Relaxed structures from a DFT study of atomic N adsorbed on Ir(111) precovered with 5.8 NH per nm²

They can include metastable forms and reference structures, such as a clean host or a free molecule. Learned potentials proposed many of the starting structures, and made any amorphous part.

A slab (H6Ir96N7), relaxed in rev-vdW-DF2 with the first 64 atoms held:
109
Lattice="10.9144 0 0 -5.4572 9.4522 0 0 0 27.5" pbc="T T F"
Ir 1.364 0.788 6
Ir 4.093 0.788 6
Ir 6.822 0.788 6
Ir 9.55 0.788 6
Ir 0 3.151 6
Ir 2.729 3.151 6
Ir 5.457 3.151 6
Ir 8.186 3.151 6
Ir -1.364 5.514 6
Ir 1.364 5.514 6
Ir 4.093 5.514 6
Ir 6.822 5.514 6
Ir -2.729 7.877 6
Ir 0 7.877 6
Ir 2.729 7.877 6
Ir 5.457 7.877 6
Ir 0 0 8.228
Ir 2.729 0 8.228
Ir 5.457 0 8.228
Ir 8.186 0 8.228
Ir -1.364 2.363 8.228
Ir 1.364 2.363 8.228
Ir 4.093 2.363 8.228
Ir 6.822 2.363 8.228
Ir -2.729 4.726 8.228
Ir 0 4.726 8.228
Ir 2.729 4.726 8.228
Ir 5.457 4.726 8.228
Ir -4.093 7.089 8.228
Ir -1.364 7.089 8.228
Ir 1.364 7.089 8.228
Ir 4.093 7.089 8.228
Ir 0 1.575 10.456
Ir 2.729 1.575 10.456
Ir 5.457 1.575 10.456
Ir 8.186 1.575 10.456
Ir -1.364 3.938 10.456
Ir 1.364 3.938 10.456
Ir 4.093 3.938 10.456
Ir 6.822 3.938 10.456
Ir -2.729 6.301 10.456
Ir 0 6.301 10.456
Ir 2.729 6.301 10.456
Ir 5.457 6.301 10.456
Ir -4.093 8.665 10.456
Ir -1.364 8.665 10.456
Ir 1.364 8.665 10.456
Ir 4.093 8.665 10.456
Ir 1.364 0.788 12.684
Ir 4.093 0.788 12.684
Ir 6.822 0.788 12.684
Ir 9.55 0.788 12.684
Ir 0 3.151 12.684
Ir 2.729 3.151 12.684
Ir 5.457 3.151 12.684
Ir 8.186 3.151 12.684
Ir -1.364 5.514 12.684
Ir 1.364 5.514 12.684
Ir 4.093 5.514 12.684
Ir 6.822 5.514 12.684
Ir -2.729 7.877 12.684
Ir 0 7.877 12.684
Ir 2.729 7.877 12.684
Ir 5.457 7.877 12.684
Ir 2.748 0 14.914
Ir 1.364 2.355 14.898
Ir 4.106 2.367 14.92
Ir 6.834 2.364 14.91
Ir 9.543 2.364 14.909
Ir -2.728 4.734 14.877
Ir 0.001 4.724 14.911
Ir 2.725 4.726 14.881
Ir 5.46 4.718 14.912
Ir -1.356 7.072 14.896
Ir 1.375 7.094 14.914
Ir 4.092 7.103 14.89
Ir 6.82 7.073 14.9
Ir -5.438 9.444 14.896
Ir -0.014 9.446 14.909
Ir 2.721 9.438 14.898
Ir 0.027 1.558 17.111
Ir 2.731 1.574 17.111
Ir 5.473 1.584 17.137
Ir 0.089 6.23 17.132
Ir 2.765 6.321 17.145
Ir 5.432 6.322 17.101
Ir -4.069 8.65 17.099
Ir 4.147 8.658 17.14
Ir 8.229 1.588 17.222
Ir -1.299 3.946 17.153
Ir 1.337 3.925 17.158
Ir 6.83 3.917 17.152
Ir -2.738 6.281 17.2
Ir 4.157 3.905 17.296
Ir 1.415 8.617 17.259
Ir -1.38 8.687 17.278
N 8.203 4.623 18.338
N 6.803 0.828 18.432
N 9.659 0.763 18.431
N 2.67 3.096 18.432
N 4.129 5.584 18.441
N 0.026 7.757 18.428
N -2.813 7.874 18.459
H 6.805 0.842 19.457
H 9.656 0.778 19.455
H 2.648 3.07 19.455
H 4.144 5.618 19.465
H 0.03 7.738 19.453
H -2.846 7.866 19.483

A slab (H6Ir96N7), relaxed in rev-vdW-DF2 with the first 64 atoms held:
109
Lattice="10.9144 0 0 -5.4572 9.4522 0 0 0 27.5" pbc="T T F"
Ir 1.364 0.788 6
Ir 4.093 0.788 6
Ir 6.822 0.788 6
Ir 9.55 0.788 6
Ir 0 3.151 6
Ir 2.729 3.151 6
Ir 5.457 3.151 6
Ir 8.186 3.151 6
Ir -1.364 5.514 6
Ir 1.364 5.514 6
Ir 4.093 5.514 6
Ir 6.822 5.514 6
Ir -2.729 7.877 6
Ir 0 7.877 6
Ir 2.729 7.877 6
Ir 5.457 7.877 6
Ir 0 0 8.228
Ir 2.729 0 8.228
Ir 5.457 0 8.228
Ir 8.186 0 8.228
Ir -1.364 2.363 8.228
Ir 1.364 2.363 8.228
Ir 4.093 2.363 8.228
Ir 6.822 2.363 8.228
Ir -2.729 4.726 8.228
Ir 0 4.726 8.228
Ir 2.729 4.726 8.228
Ir 5.457 4.726 8.228
Ir -4.093 7.089 8.228
Ir -1.364 7.089 8.228
Ir 1.364 7.089 8.228
Ir 4.093 7.089 8.228
Ir 0 1.575 10.456
Ir 2.729 1.575 10.456
Ir 5.457 1.575 10.456
Ir 8.186 1.575 10.456
Ir -1.364 3.938 10.456
Ir 1.364 3.938 10.456
Ir 4.093 3.938 10.456
Ir 6.822 3.938 10.456
Ir -2.729 6.301 10.456
Ir 0 6.301 10.456
Ir 2.729 6.301 10.456
Ir 5.457 6.301 10.456
Ir -4.093 8.665 10.456
Ir -1.364 8.665 10.456
Ir 1.364 8.665 10.456
Ir 4.093 8.665 10.456
Ir 1.364 0.788 12.684
Ir 4.093 0.788 12.684
Ir 6.822 0.788 12.684
Ir 9.55 0.788 12.684
Ir 0 3.151 12.684
Ir 2.729 3.151 12.684
Ir 5.457 3.151 12.684
Ir 8.186 3.151 12.684
Ir -1.364 5.514 12.684
Ir 1.364 5.514 12.684
Ir 4.093 5.514 12.684
Ir 6.822 5.514 12.684
Ir -2.729 7.877 12.684
Ir 0 7.877 12.684
Ir 2.729 7.877 12.684
Ir 5.457 7.877 12.684
Ir 0.006 0.004 14.886
Ir 5.459 0.014 14.908
Ir -1.368 2.369 14.886
Ir 1.367 2.356 14.896
Ir 4.088 2.361 14.879
Ir 6.827 2.354 14.931
Ir 0.001 4.731 14.91
Ir 2.743 4.715 14.903
Ir 5.465 4.733 14.904
Ir 8.177 4.72 14.87
Ir -4.087 7.083 14.88
Ir -1.352 7.084 14.928
Ir 1.372 7.091 14.877
Ir 4.082 7.097 14.908
Ir -2.726 9.44 14.926
Ir 2.725 9.436 14.912
Ir 8.213 1.516 17.096
Ir 2.645 1.573 17.145
Ir -1.347 3.928 17.141
Ir 1.394 3.865 17.142
Ir 4.123 3.945 17.127
Ir 2.766 6.248 17.134
Ir -2.723 6.299 17.143
Ir 5.436 6.325 17.094
Ir -4.084 8.633 17.144
Ir 0.033 1.632 17.167
Ir 6.847 3.941 17.182
Ir 0.03 6.268 17.224
Ir -1.418 8.604 17.246
Ir 1.382 8.671 17.162
Ir 5.503 1.581 17.274
Ir 4.036 8.61 17.311
N -2.634 4.769 18.346
N 4.001 0.805 18.403
N 9.574 0.858 18.428
N 1.446 5.414 18.417
N 5.518 7.813 18.447
N 0.045 7.879 18.435
N 5.456 3.225 18.454
H 3.979 0.808 19.428
H 1.433 5.411 19.441
H 9.555 0.898 19.451
H 5.471 3.253 19.479
H 5.543 7.769 19.47
H 0.035 7.858 19.46

A slab (H6Ir96N7), relaxed in rev-vdW-DF2 with the first 64 atoms held:
109
Lattice="10.9144 0 0 -5.4572 9.4522 0 0 0 27.5" pbc="T T F"
Ir 1.364 0.788 6
Ir 4.093 0.788 6
Ir 6.822 0.788 6
Ir 9.55 0.788 6
Ir 0 3.151 6
Ir 2.729 3.151 6
Ir 5.457 3.151 6
Ir 8.186 3.151 6
Ir -1.364 5.514 6
Ir 1.364 5.514 6
Ir 4.093 5.514 6
Ir 6.822 5.514 6
Ir -2.729 7.877 6
Ir 0 7.877 6
Ir 2.729 7.877 6
Ir 5.457 7.877 6
Ir 0 0 8.228
Ir 2.729 0 8.228
Ir 5.457 0 8.228
Ir 8.186 0 8.228
Ir -1.364 2.363 8.228
Ir 1.364 2.363 8.228
Ir 4.093 2.363 8.228
Ir 6.822 2.363 8.228
Ir -2.729 4.726 8.228
Ir 0 4.726 8.228
Ir 2.729 4.726 8.228
Ir 5.457 4.726 8.228
Ir -4.093 7.089 8.228
Ir -1.364 7.089 8.228
Ir 1.364 7.089 8.228
Ir 4.093 7.089 8.228
Ir 0 1.575 10.456
Ir 2.729 1.575 10.456
Ir 5.457 1.575 10.456
Ir 8.186 1.575 10.456
Ir -1.364 3.938 10.456
Ir 1.364 3.938 10.456
Ir 4.093 3.938 10.456
Ir 6.822 3.938 10.456
Ir -2.729 6.301 10.456
Ir 0 6.301 10.456
Ir 2.729 6.301 10.456
Ir 5.457 6.301 10.456
Ir -4.093 8.665 10.456
Ir -1.364 8.665 10.456
Ir 1.364 8.665 10.456
Ir 4.093 8.665 10.456
Ir 1.364 0.788 12.684
Ir 4.093 0.788 12.684
Ir 6.822 0.788 12.684
Ir 9.55 0.788 12.684
Ir 0 3.151 12.684
Ir 2.729 3.151 12.684
Ir 5.457 3.151 12.684
Ir 8.186 3.151 12.684
Ir -1.364 5.514 12.684
Ir 1.364 5.514 12.684
Ir 4.093 5.514 12.684
Ir 6.822 5.514 12.684
Ir -2.729 7.877 12.684
Ir 0 7.877 12.684
Ir 2.729 7.877 12.684
Ir 5.457 7.877 12.684
Ir 2.729 0.005 14.888
Ir 1.361 2.37 14.919
Ir 4.109 2.362 14.887
Ir 6.843 2.368 14.916
Ir 9.544 2.361 14.907
Ir -2.726 4.733 14.876
Ir 0.001 4.715 14.909
Ir 2.732 4.731 14.901
Ir 5.458 4.727 14.923
Ir -1.356 7.069 14.917
Ir 1.374 7.1 14.904
Ir 4.082 7.095 14.89
Ir 6.814 7.07 14.908
Ir -5.448 9.444 14.917
Ir -0.008 9.444 14.888
Ir 2.739 9.442 14.892
Ir 0.013 1.567 17.111
Ir 2.745 1.571 17.109
Ir 5.464 1.552 17.121
Ir -1.369 3.925 17.149
Ir 4.152 3.884 17.148
Ir 0.054 6.309 17.096
Ir 5.406 6.278 17.088
Ir -4.027 8.676 17.119
Ir -1.37 8.659 17.126
Ir 1.301 8.665 17.133
Ir 6.784 3.933 17.161
Ir -2.724 6.292 17.219
Ir 4.149 8.638 17.25
Ir 8.194 1.564 17.256
Ir 1.318 3.886 17.289
Ir 2.736 6.335 17.252
N 8.177 4.63 18.35
N 6.745 0.752 18.441
N 2.81 3.082 18.433
N -2.708 7.914 18.445
N 9.647 0.813 18.461
N 1.311 5.541 18.459
N 4.173 7.036 18.492
H 6.726 0.769 19.464
H 9.654 0.827 19.486
H 2.823 3.041 19.456
H 1.281 5.564 19.483
H 4.195 7.019 19.517
H -2.697 7.923 19.468

A slab (H6Ir96N7), relaxed in rev-vdW-DF2 with the first 64 atoms held:
109
Lattice="10.9144 0 0 -5.4572 9.4522 0 0 0 27.5" pbc="T T F"
Ir 1.364 0.788 6
Ir 4.093 0.788 6
Ir 6.822 0.788 6
Ir 9.55 0.788 6
Ir 0 3.151 6
Ir 2.729 3.151 6
Ir 5.457 3.151 6
Ir 8.186 3.151 6
Ir -1.364 5.514 6
Ir 1.364 5.514 6
Ir 4.093 5.514 6
Ir 6.822 5.514 6
Ir -2.729 7.877 6
Ir 0 7.877 6
Ir 2.729 7.877 6
Ir 5.457 7.877 6
Ir 0 0 8.228
Ir 2.729 0 8.228
Ir 5.457 0 8.228
Ir 8.186 0 8.228
Ir -1.364 2.363 8.228
Ir 1.364 2.363 8.228
Ir 4.093 2.363 8.228
Ir 6.822 2.363 8.228
Ir -2.729 4.726 8.228
Ir 0 4.726 8.228
Ir 2.729 4.726 8.228
Ir 5.457 4.726 8.228
Ir -4.093 7.089 8.228
Ir -1.364 7.089 8.228
Ir 1.364 7.089 8.228
Ir 4.093 7.089 8.228
Ir 0 1.575 10.456
Ir 2.729 1.575 10.456
Ir 5.457 1.575 10.456
Ir 8.186 1.575 10.456
Ir -1.364 3.938 10.456
Ir 1.364 3.938 10.456
Ir 4.093 3.938 10.456
Ir 6.822 3.938 10.456
Ir -2.729 6.301 10.456
Ir 0 6.301 10.456
Ir 2.729 6.301 10.456
Ir 5.457 6.301 10.456
Ir -4.093 8.665 10.456
Ir -1.364 8.665 10.456
Ir 1.364 8.665 10.456
Ir 4.093 8.665 10.456
Ir 1.364 0.788 12.684
Ir 4.093 0.788 12.684
Ir 6.822 0.788 12.684
Ir 9.55 0.788 12.684
Ir 0 3.151 12.684
Ir 2.729 3.151 12.684
Ir 5.457 3.151 12.684
Ir 8.186 3.151 12.684
Ir -1.364 5.514 12.684
Ir 1.364 5.514 12.684
Ir 4.093 5.514 12.684
Ir 6.822 5.514 12.684
Ir -2.729 7.877 12.684
Ir 0 7.877 12.684
Ir 2.729 7.877 12.684
Ir 5.457 7.877 12.684
Ir 0 0.005 14.914
Ir 1.375 2.367 14.882
Ir 4.093 2.358 14.909
Ir 9.541 2.358 14.916
Ir -0.002 4.726 14.913
Ir 2.735 4.715 14.907
Ir 5.466 4.742 14.875
Ir 8.181 4.717 14.851
Ir -4.086 7.079 14.885
Ir -1.352 7.078 14.924
Ir 1.374 7.095 14.879
Ir 4.104 7.094 14.937
Ir -2.732 9.447 14.928
Ir 0.007 9.45 14.886
Ir 2.741 9.447 14.871
Ir 6.828 2.374 14.954
Ir 5.448 1.548 17.115
Ir 0.026 1.628 17.09
Ir 8.201 1.554 17.124
Ir -1.375 3.914 17.13
Ir 4.15 3.956 17.09
Ir 2.691 6.272 17.091
Ir 0.032 6.357 17.145
Ir -4.085 8.603 17.109
Ir 1.39 8.666 17.131
Ir 2.731 1.563 17.245
Ir -2.659 6.336 17.16
Ir -1.343 8.618 17.162
Ir 1.374 3.93 17.261
Ir 6.838 3.877 17.26
Ir 5.444 6.303 17.257
Ir 4.103 8.674 17.252
N -2.615 4.793 18.344
N 4.153 0.736 18.441
N 8.128 0.036 18.451
N 1.308 2.307 18.486
N 5.416 4.683 18.467
N 1.365 5.576 18.453
N 5.526 7.914 18.482
H 8.102 0.061 19.476
H 4.155 0.734 19.465
H 1.281 2.3 19.511
H 5.447 4.674 19.492
H 1.362 5.593 19.477
H 5.539 7.912 19.507

A slab (H6Ir96N6), relaxed in rev-vdW-DF2 with the first 64 atoms held:
108
Lattice="10.9144 0 0 -5.4572 9.4522 0 0 0 27.5" pbc="T T F"
Ir 1.364 0.788 6
Ir 4.093 0.788 6
Ir 6.822 0.788 6
Ir 9.55 0.788 6
Ir 0 3.151 6
Ir 2.729 3.151 6
Ir 5.457 3.151 6
Ir 8.186 3.151 6
Ir -1.364 5.514 6
Ir 1.364 5.514 6
Ir 4.093 5.514 6
Ir 6.822 5.514 6
Ir -2.729 7.877 6
Ir 0 7.877 6
Ir 2.729 7.877 6
Ir 5.457 7.877 6
Ir 0 0 8.228
Ir 2.729 0 8.228
Ir 5.457 0 8.228
Ir 8.186 0 8.228
Ir -1.364 2.363 8.228
Ir 1.364 2.363 8.228
Ir 4.093 2.363 8.228
Ir 6.822 2.363 8.228
Ir -2.729 4.726 8.228
Ir 0 4.726 8.228
Ir 2.729 4.726 8.228
Ir 5.457 4.726 8.228
Ir -4.093 7.089 8.228
Ir -1.364 7.089 8.228
Ir 1.364 7.089 8.228
Ir 4.093 7.089 8.228
Ir 0 1.575 10.456
Ir 2.729 1.575 10.456
Ir 5.457 1.575 10.456
Ir 8.186 1.575 10.456
Ir -1.364 3.938 10.456
Ir 1.364 3.938 10.456
Ir 4.093 3.938 10.456
Ir 6.822 3.938 10.456
Ir -2.729 6.301 10.456
Ir 0 6.301 10.456
Ir 2.729 6.301 10.456
Ir 5.457 6.301 10.456
Ir -4.093 8.665 10.456
Ir -1.364 8.665 10.456
Ir 1.364 8.665 10.456
Ir 4.093 8.665 10.456
Ir 1.364 0.788 12.684
Ir 4.093 0.788 12.684
Ir 6.822 0.788 12.684
Ir 9.55 0.788 12.684
Ir 0 3.151 12.684
Ir 2.729 3.151 12.684
Ir 5.457 3.151 12.684
Ir 8.186 3.151 12.684
Ir -1.364 5.514 12.684
Ir 1.364 5.514 12.684
Ir 4.093 5.514 12.684
Ir 6.822 5.514 12.684
Ir -2.729 7.877 12.684
Ir 0 7.877 12.684
Ir 2.729 7.877 12.684
Ir 5.457 7.877 12.684
Ir 0.001 0.001 14.882
Ir 5.458 0.013 14.91
Ir 6.818 2.347 14.92
Ir 1.367 2.357 14.898
Ir 4.088 2.36 14.883
Ir 9.553 2.355 14.883
Ir 0.008 4.733 14.913
Ir 2.74 4.718 14.901
Ir 5.457 4.731 14.897
Ir 8.182 4.719 14.888
Ir -4.09 7.093 14.88
Ir -1.35 7.096 14.923
Ir 1.372 7.091 14.884
Ir 4.085 7.093 14.919
Ir -2.725 9.442 14.927
Ir 2.725 9.439 14.928
Ir 2.643 1.573 17.145
Ir 8.202 1.558 17.121
Ir -1.41 3.945 17.063
Ir 1.389 3.863 17.136
Ir 4.122 3.952 17.134
Ir 6.866 3.955 17.13
Ir -2.734 6.241 17.069
Ir 2.755 6.249 17.134
Ir 5.461 6.299 17.116
Ir -4.089 8.632 17.137
Ir 0.03 1.632 17.161
Ir -1.425 8.598 17.242
Ir 1.374 8.658 17.153
Ir 5.511 1.576 17.269
Ir -0.034 6.235 17.263
Ir 4.03 8.608 17.302
N 4.001 0.807 18.399
N 9.572 0.863 18.42
N 5.505 3.245 18.425
N 1.427 5.41 18.414
N 5.52 7.813 18.439
N 0.034 7.872 18.436
H 3.975 0.812 19.424
H 9.562 0.9 19.443
H 5.511 3.277 19.448
H 1.431 5.399 19.437
H 5.549 7.776 19.461
H 0.025 7.876 19.461
